Relaxed surfaces of LaNaSi4 (P-3m1)

Miller indices refer to the conventional cell with roughly a = 4.0 Å, c = 10.1 Å. A slab's termination, or an adsorbate's site, needn't be the most stable one. Unless it was free, the lattice is the bulk crystal's, which may come from another functional.

A (0001) slab (4 La, 4 Na and 16 Si atoms), relaxed in r2SCAN:
24
Lattice="3.9105 0 0 0 6.7732 0 0 0 35.9018" pbc="T T F"
Na 0 6.746 8.196
Si 0 2.268 9.976
Si 1.955 5.641 10.033
Si 1.955 1.15 10.821
Si 0 4.502 10.776
La 0 0.004 12.864
La 1.955 3.386 12.887
Si 0 2.258 14.969
Si 1.955 5.644 14.962
Si 1.955 1.128 15.753
Si 0 4.516 15.756
Na 0 0.002 17.951
Na 1.955 3.385 17.951
Si 0 2.258 20.149
Si 1.955 5.644 20.146
Si 1.955 1.129 20.933
Si 0 4.515 20.94
La 0 0.001 23.014
La 1.955 3.383 23.037
Si 0 2.237 25.081
Si 1.955 5.658 25.126
Si 1.955 1.119 25.926
Si 0 4.519 25.868
Na 1.955 3.414 27.706

A (01-12) slab (5 La, 5 Na and 20 Si atoms), relaxed in r2SCAN:
30
Lattice="3.9105 0 0 0 12.1865 0 0 0 27.4643" pbc="T T F"
Si 1.955 6.693 7.637
Si 0 0.143 7.859
Na 0 4.069 7.979
La 1.955 10.011 8.233
Si 1.955 1.364 8.401
Si 0 7.468 8.656
Si 1.955 2.263 10.646
Si 0 8.578 10.707
Na 1.955 6.029 10.821
La 0 12.11 10.957
Si 0 3.531 11.139
Si 1.955 9.76 11.279
Si 0 4.219 13.433
Si 1.955 10.437 13.571
La 1.955 1.882 13.732
Na 0 7.976 13.732
Si 1.955 5.514 13.893
Si 0 11.732 14.031
Si 1.955 6.191 16.185
Si 0 0.234 16.325
La 0 3.841 16.508
Na 1.955 9.922 16.644
Si 1.955 1.502 16.818
Si 0 7.373 16.757
Si 0 8.483 18.809
Si 1.955 2.401 19.063
La 1.955 5.94 19.232
Na 0 11.882 19.485
Si 0 3.622 19.605
Si 1.955 9.258 19.827

A (10-12) slab (5 La, 5 Na and 20 Si atoms), relaxed in r2SCAN:
30
Lattice="3.9105 0 0 0 12.1865 0 0 0 28.3368" pbc="T T F"
Si 0 8.081 8.049
Si 1.955 1.771 8.123
Na 0 4.34 8.496
La 1.955 10.548 8.658
Si 0 1.006 9.124
Si 1.955 7.455 9.201
Si 1.955 5.604 10.669
Si 0 11.556 10.797
Na 1.955 2.337 11.296
La 0 8.519 11.377
Si 0 5.481 12.008
Si 1.955 11.41 12.117
Si 0 3.539 13.4
Si 1.955 9.51 13.561
Na 0 0.447 14.168
La 1.955 6.54 14.168
Si 1.955 3.57 14.775
Si 0 9.54 14.936
Si 1.955 1.67 16.219
Si 0 7.599 16.328
La 0 4.561 16.96
Na 1.955 10.743 17.04
Si 0 1.524 17.539
Si 1.955 7.475 17.668
Si 1.955 5.625 19.136
Si 0 12.073 19.213
La 1.955 2.532 19.679
Na 0 8.739 19.84
Si 1.955 11.308 20.214
Si 0 4.999 20.288

A (10-13) slab (10 La, 10 Na and 40 Si atoms), relaxed in r2SCAN:
60
Lattice="7.821 0 0 1.9553 14.3477 0 0 0 27.6762" pbc="T T F"
Na 5.866 2.169 7.825
Si 5.866 5.101 8.127
Si 1.955 5.172 8.285
Si 3.911 4.274 9.211
Si 7.82 4.275 9.213
La 3.912 7.388 9.251
La 7.819 7.389 9.251
Si 3.914 10.706 9.264
Si 7.818 10.723 9.274
Si 3.909 2.102 10.179
Si 7.823 2.102 10.179
Si 1.955 9.853 10.192
Si 5.867 9.858 10.214
Na 1.971 13.084 10.155
Na 5.85 13.083 10.157
Si 1.955 1.755 11.488
Si 5.866 1.793 11.515
La 5.865 4.866 11.519
La 1.955 4.86 11.555
Si 1.955 7.967 11.576
Si 5.867 7.952 11.572
Na 3.909 10.695 12.541
Na 7.822 10.708 12.541
Si 3.91 13.926 12.462
Si 7.822 13.953 12.472
Si 3.91 7.557 12.855
Si 7.822 7.56 12.858
La 3.911 2.357 13.838
La 7.821 2.357 13.838
Si 1.961 13.667 13.811
Si 5.861 13.667 13.81
Si 3.916 5.395 13.867
Si 7.815 5.395 13.866
Si 1.955 11.502 14.818
Si 5.866 11.505 14.821
Na 1.954 8.355 15.135
Na 5.867 8.367 15.135
Si 1.955 5.11 15.204
Si 5.866 5.136 15.214
Si 3.91 11.111 16.104
Si 7.822 11.095 16.101
La 7.821 14.202 16.122
Si 1.955 2.922 16.161
Si 5.866 2.959 16.188
La 3.911 14.196 16.157
Si 3.912 2.613 17.497
Si 7.819 2.612 17.497
Na 3.926 5.98 17.519
Na 7.805 5.978 17.521
Si 3.91 9.204 17.463
Si 7.822 9.209 17.484
Si 1.959 8.339 18.402
Si 5.862 8.356 18.412
La 1.957 11.673 18.425
La 5.864 11.674 18.425
Si 3.91 0.441 18.465
Si 7.822 0.439 18.463
Si 7.821 13.89 19.391
Si 3.91 13.961 19.549
Na 1.955 2.546 19.851

A (21-34) slab (9 La, 9 Na and 36 Si atoms), relaxed in r2SCAN:
54
Lattice="10.3462 0 0 4.4341 11.3512 0 0 0 26.6072" pbc="T T F"
Si 12.539 7.445 8.046
Si 4.43 7.099 8.387
Na 3.003 3.544 8.883
La 10.438 9.509 8.9
Si 8.829 6.755 9.062
Si 1.495 0.661 9.311
Si 3.777 0.298 9.545
Si 11.067 6.362 9.518
La 6.612 8.815 9.779
Na 9.673 2.785 9.893
Si 5.112 5.578 10.024
Si 12.567 11.198 10.274
Si 7.371 5.884 10.707
Na 5.964 2.125 10.886
Si 4.487 11.075 10.865
La 13.32 8.109 11.048
Si 11.772 4.854 11.167
Si 8.876 10.394 11.437
Si 3.681 5.192 11.862
Si 11.153 10.501 12.017
Na 2.275 1.6 12.17
Si 8.072 4.126 12.169
La 9.608 7.436 12.16
Si 5.205 9.625 12.561
Si 10.285 4.53 12.965
Na 8.868 1.057 13.304
Si 4.39 3.467 13.334
La 5.912 6.732 13.304
Si 7.435 9.998 13.273
Si 11.885 8.935 13.642
Si 6.62 3.839 14.046
Na 5.115 0.513 14.437
La 12.563 6.029 14.447
Si 3.752 9.339 14.438
Si 11.017 2.964 14.591
Si 8.144 8.273 14.745
Si 2.949 3.071 15.171
Si 10.399 8.611 15.44
La 8.851 5.356 15.56
Si 7.337 2.389 15.742
Na 5.861 11.34 15.721
Si 4.454 7.581 15.9
Si 9.603 2.266 16.334
Si 6.712 7.887 16.583
Na 12.498 10.68 16.714
La 5.213 4.649 16.828
Si 3.613 1.816 17.062
Si 11.104 7.103 17.089
Si 5.896 1.452 17.296
Si 2.995 6.71 17.545
La 11.732 3.956 17.708
Na 8.821 9.92 17.724
Si 7.394 6.365 18.22
Si 9.631 6.019 18.562

A (01-13) slab (10 La, 10 Na and 40 Si atoms), relaxed in r2SCAN:
60
Lattice="7.821 0 0 -1.9553 14.3477 0 0 0 27.5964" pbc="T T F"
Na 0.003 2.72 7.905
Si 1.956 13.833 8.374
Si 5.866 13.855 8.398
Si 1.975 0.725 8.796
Si 5.848 0.726 8.795
Si -0.001 8.384 9.233
Si 3.912 8.393 9.23
La 0.004 11.678 9.255
La 3.907 11.677 9.256
Na 5.841 6.049 10.094
Na 1.982 6.053 10.093
Si 1.954 9.314 10.116
Si 5.867 9.296 10.132
Si 1.964 2.165 10.697
Si 5.858 2.165 10.696
Si 0 3.536 10.87
Si 3.911 3.535 10.868
La 1.956 14.258 11.507
La 5.866 14.256 11.504
Si 5.867 10.763 11.943
Si 1.954 10.751 11.958
Si 0.002 12.02 12.289
Si 3.908 12.019 12.289
Na 0.002 8.321 12.52
Na 3.909 8.328 12.525
Si 0 4.62 13.016
Si 3.911 4.604 13.024
Si 1.96 5.966 13.222
Si 5.861 5.966 13.222
La 1.955 2.398 13.798
La 5.866 2.398 13.798
Si -0.005 13.178 14.375
Si 3.915 13.178 14.374
Si -0.001 0.192 14.573
Si 3.91 0.176 14.58
Na 1.953 10.823 15.076
Na 5.867 10.815 15.071
Si 1.953 7.124 15.308
Si 5.868 7.125 15.307
Si 0.001 8.393 15.638
Si 3.91 8.381 15.653
La -0.001 4.886 16.089
La 3.91 4.888 16.092
Si 0 1.261 16.729
Si 3.91 1.26 16.726
Si 1.946 2.631 16.9
Si 5.874 2.631 16.9
Si 0.001 9.83 17.48
Si 3.909 9.848 17.464
Na -0.027 13.091 17.504
Na 3.936 13.095 17.502
La 1.951 7.466 18.341
La 5.869 7.467 18.341
Si 1.956 10.76 18.363
Si 5.865 10.751 18.367
Si 1.936 4.071 18.8
Si 5.884 4.07 18.801
Si -0.001 5.311 19.223
Si 3.91 5.289 19.198
Na 3.907 2.076 19.691

A (21-33) slab (18 La, 18 Na and 72 Si atoms), relaxed in r2SCAN:
108
Lattice="10.8594 0 0 -1.4082 20.6445 0 0 0 26.4522" pbc="T T F"
Si 7.24 8.65 7.915
Si 6.504 19.004 7.922
Na 4.316 3.894 8.207
Si 7.063 6.388 8.289
Si 6.359 16.741 8.274
La 9.261 10.907 8.548
La 9.924 0.581 8.553
Si 1.351 5.255 8.71
Si 0.566 15.592 8.681
Na 2.946 17.654 8.842
Si 6.965 2.025 8.936
Si 1.151 2.95 8.985
Si 6.45 12.318 9.013
Si 0.352 13.295 8.954
Na 3.505 7.54 9.095
La 9.094 4.349 9.52
Si 6.262 10.058 9.519
La 8.355 14.698 9.508
Si 5.512 20.405 9.518
Si -0.38 19.225 9.735
Si 0.411 8.93 9.763
Na 2.586 11.338 9.997
Si 5.189 15.958 10.122
Na 3.215 0.824 10.179
Si 5.871 5.663 10.16
Si 0.44 6.647 10.325
Si -0.283 16.959 10.336
Si 5.613 13.709 10.728
Si 6.304 3.404 10.757
La 8.292 7.953 10.83
La 7.568 18.286 10.83
Si 0.074 2.207 10.961
Si -0.574 12.56 10.991
Si 4.148 19.582 11.247
Si 4.91 9.285 11.275
Na 1.936 14.85 11.339
Na 2.537 4.523 11.481
Si -0.27 10.3 11.547
Si -0.954 20.597 11.56
Si 4.779 17.382 11.941
La 8.128 1.3 11.982
Si 5.516 7.09 11.983
La 7.473 11.618 12.027
Si 10.096 5.84 12.176
Si 9.38 16.185 12.197
Si 4.743 2.589 12.383
Si 4.077 12.892 12.366
Na 1.955 8.328 12.569
Na 1.216 18.576 12.586
Si -0.186 3.628 12.836
Si -0.91 13.976 12.838
Si 5.397 0.409 13.103
Si 4.744 10.734 13.13
La 7.339 4.945 13.226
La 6.635 15.267 13.226
Si 9.281 9.481 13.35
Si 8.525 19.8 13.322
Si 4.004 6.262 13.616
Si 3.32 16.559 13.614
Na 1.863 1.562 13.883
Na 1.194 11.959 13.866
Si 9.935 7.301 14.069
Si 9.193 17.643 14.086
Si 4.582 4.05 14.276
Si 3.89 14.35 14.255
La 5.797 18.916 14.425
Si 9.162 2.8 14.469
La 6.55 8.59 14.47
Si 8.491 13.152 14.511
Si 3.364 9.937 14.892
Si 2.68 20.234 14.905
Na 1.282 5.367 14.971
Na 0.474 15.684 15.113
Si 9.768 0.605 15.178
Si 9.122 10.953 15.205
Si 3.745 7.683 15.491
Si 2.984 17.974 15.461
La 6.385 1.937 15.622
La 5.702 12.248 15.622
Si 8.374 6.486 15.695
Si 7.657 16.825 15.724
Si 3.378 3.243 16.127
Si 2.693 13.576 16.116
Si 8.807 4.227 16.293
Na 0.603 9.066 16.273
Si 8.08 14.576 16.33
Na -0.175 19.196 16.455
Si 3.408 0.96 16.689
Si 2.79 11.309 16.718
La 5.584 5.541 16.932
Si 7.758 10.13 16.935
La 4.915 15.836 16.944
Si 7.008 20.477 16.933
Na 0.314 2.35 17.358
Si 6.819 18.217 17.439
Si 2.668 6.94 17.467
Si 7.712 7.865 17.517
Si 2.059 17.239 17.498
Na -0.536 12.881 17.611
Si 2.468 4.635 17.742
Si 1.844 14.943 17.772
La 4.754 9.309 17.899
La 4.009 19.628 17.904
Si 7.615 3.502 18.163
Na 10.362 5.996 18.246
Si 6.911 13.793 18.178
Si 7.438 1.24 18.537
Si 6.766 11.53 18.53

A (02-23) slab (14 La, 14 Na and 56 Si atoms), relaxed in r2SCAN:
84
Lattice="7.821 0 0 -1.9553 22.6663 0 0 0 26.2357" pbc="T T F"
Si 1.937 7.129 7.662
Si 5.884 7.129 7.661
Na 0.001 4.631 7.863
Si 0.001 12.615 8.584
Si 3.909 12.616 8.583
La 1.958 10.246 8.708
La 5.863 10.247 8.709
Si 0 7.704 8.843
Si 3.911 7.661 8.802
Na 0 16.559 9.224
Na 3.91 16.559 9.223
Si 1.955 13.738 9.28
Si 5.866 13.731 9.278
Si 1.955 19.161 9.276
Si 5.866 19.167 9.263
Si 1.952 2.011 10.02
Si 5.869 2.01 10.02
La 1.955 22.338 10.191
La 5.866 22.344 10.182
Si -0.003 19.802 10.39
Si 3.914 19.803 10.389
Na 2.024 5.766 10.64
Na 5.797 5.765 10.64
Si 0 3.203 10.675
Si 3.911 3.174 10.675
Si 0 8.533 11.003
Si 3.91 8.518 10.968
La 0 11.982 11.646
La 3.91 11.986 11.648
Si 1.954 14.356 11.584
Si 5.867 14.356 11.577
Si 1.963 9.617 11.708
Si 5.858 9.617 11.708
Si -0.003 15.59 12.192
Si 3.914 15.59 12.191
Na 1.956 18.128 12.319
Na 5.865 18.119 12.323
Si -0.005 20.713 12.538
Si 3.915 20.713 12.537
Si 0 3.878 13.01
Si 3.91 3.861 13.001
La 1.955 1.518 13.118
La 5.866 1.518 13.118
Si 1.955 21.824 13.226
Si 5.866 21.841 13.235
Si 1.96 4.989 13.698
Si 5.861 4.989 13.698
Na 0 7.575 13.916
Na 3.911 7.583 13.913
Si 1.958 10.112 14.044
Si 5.863 10.113 14.045
Si -0.007 16.085 14.528
Si 3.918 16.086 14.527
La 1.955 13.72 14.59
La 5.866 13.716 14.588
Si 0.001 11.346 14.652
Si 3.91 11.347 14.659
Si 1.955 17.17 15.232
Si 5.866 17.184 15.268
Na -0.069 19.936 15.596
Na 3.979 19.937 15.596
Si 1.955 22.499 15.561
Si 5.866 22.528 15.56
Si 1.959 5.9 15.846
Si 5.863 5.9 15.846
La 0 3.364 16.045
La 3.91 3.358 16.054
Si 1.959 1.025 16.216
Si 5.862 1.026 16.216
Si 0 6.542 16.959
Si 3.911 6.535 16.972
Na 1.955 9.143 17.012
Na 5.866 9.143 17.012
Si 0 11.965 16.955
Si 3.91 11.971 16.957
Si 1.956 17.998 17.392
Si 5.865 18.041 17.434
La -0.003 15.456 17.528
La 3.914 15.455 17.526
Si 1.954 13.088 17.652
Si 5.867 13.087 17.652
Na 1.955 21.071 18.373
Si 0.018 18.573 18.574
Si 3.892 18.573 18.575
